Relaxed structures: In0.8125Ga0.1875P/In0.5625Ga0.4375As on In0.5625Ga0.4375As(001)

Each layer is strained to the substrate's lattice, and an alloy is one quasirandom cell.

Bulk In0.8125Ga0.1875P, strained in its (001) plane (In0.8125Ga0.1875P), relaxed in r2SCAN+rVV10:
{"group": "C2", "cell": {"a": 11.792, "b": 11.792, "c": 11.381, "beta": 90.0}, "sites": [["Ga", "2a", 0, 0.745, 0], ["Ga", "4c", 0.0004, 0.5024, 0.2471], ["In", "2a", 0, 0.2549, 0], ["In", "2b", 0, 0.2552, 0.5], ["In", "2b", 0, 0.7453, 0.5], ["In", "4c", 0.0002, 0.9973, 0.2473], ["In", "4c", 0.2454, 0.5003, 0.5007], ["In", "4c", 0.2458, 0.4998, 0.9998], ["In", "4c", 0.2478, 0.75, 0.7521], ["In", "4c", 0.248, 0.75, 0.247], ["P", "4c", 0.1132, 0.6248, 0.875], ["P", "4c", 0.119, 0.619, 0.3671], ["P", "4c", 0.1192, 0.3812, 0.1325], ["P", "4c", 0.1195, 0.3823, 0.6357], ["P", "4c", 0.1197, 0.8676, 0.1148], ["P", "4c", 0.1253, 0.1254, 0.8777], ["P", "4c", 0.1257, 0.8745, 0.6224], ["P", "4c", 0.126, 0.1252, 0.3748]]}

A superlattice of the two layers (24 As, 16 Ga, 32 In and 24 P atoms), relaxed in r2SCAN:
96
Lattice="8.3382 0 0 0 8.3382 0 0 0 34.7585" pbc="T T T"
Ga 4.207 4.217 0.7
In 8.306 4.211 0.684
In 4.201 8.299 0.699
In 8.294 8.288 0.696
P 2.187 4.175 1.987
P 6.158 4.289 2.112
P 2.089 8.335 2.105
P 6.234 8.213 2.231
In 2.125 2.124 3.509
In 6.217 2.117 3.516
In 2.118 6.217 3.52
Ga 6.211 6.213 3.553
P 8.241 6.235 4.845
P 0.004 2.09 4.914
P 4.169 2.185 5.031
P 4.257 6.153 4.963
In 8.324 4.181 6.348
Ga 4.189 4.182 6.353
In 4.184 8.323 6.361
In 8.32 8.317 6.351
P 2.188 4.18 7.693
P 6.154 4.167 7.72
P 6.244 0.001 7.839
P 2.092 8.332 7.811
In 2.125 2.126 9.24
In 6.219 2.124 9.248
In 2.123 6.216 9.232
In 6.216 6.214 9.24
P 0.002 6.241 10.643
P 8.333 2.094 10.671
P 4.181 2.19 10.784
P 4.168 6.152 10.757
Ga 4.183 4.188 12.126
In 8.323 4.183 12.125
In 4.182 8.324 12.126
In 8.317 8.32 12.127
P 2.189 4.168 13.451
P 6.15 4.257 13.519
P 2.093 0.005 13.56
P 6.234 8.241 13.628
Ga 6.211 6.215 14.922
In 2.13 2.121 14.971
In 6.213 2.114 14.96
In 2.121 6.22 14.959
P 8.214 6.236 16.235
P 8.336 2.085 16.363
P 4.291 6.166 16.371
P 4.177 2.178 16.5
Ga 4.219 4.21 17.773
In 8.298 4.202 17.758
In 4.213 8.304 17.821
In 8.288 8.292 17.77
As 2.178 4.275 19.161
As 6.168 4.171 19.287
As 2.069 8.229 19.315
As 6.264 0.007 19.442
In 2.095 2.137 20.696
Ga 6.238 2.144 20.727
Ga 2.097 6.195 20.684
Ga 6.239 6.204 20.707
As 0.001 6.149 22.048
As 4.165 6.164 22.068
As 4.268 2.181 22.18
As 8.235 2.189 22.158
Ga 4.2 4.21 23.568
Ga 8.304 4.208 23.564
In 4.201 8.305 23.586
In 8.298 8.303 23.585
As 2.084 4.177 24.881
As 6.253 4.274 24.993
As 2.09 0.008 25.091
As 6.238 8.234 25.202
In 6.238 2.144 26.566
In 2.107 2.157 26.562
In 2.104 6.196 26.559
Ga 6.24 6.193 26.557
As 8.232 6.232 27.983
As 0.004 2.089 28.1
As 4.279 6.136 28.058
As 4.172 2.205 28.176
Ga 4.214 4.208 29.604
In 8.307 4.199 29.61
In 4.205 8.305 29.565
In 8.294 8.293 29.608
As 2.187 4.27 31.014
As 6.163 4.17 31.128
As 2.105 8.231 31.111
As 6.222 0.005 31.225
In 2.122 2.113 32.53
Ga 6.209 2.119 32.547
Ga 2.129 6.217 32.509
Ga 6.216 6.225 32.527
As 0.005 6.242 33.808
As 8.23 2.085 33.932
As 4.17 6.163 33.932
As 4.273 2.183 34.055
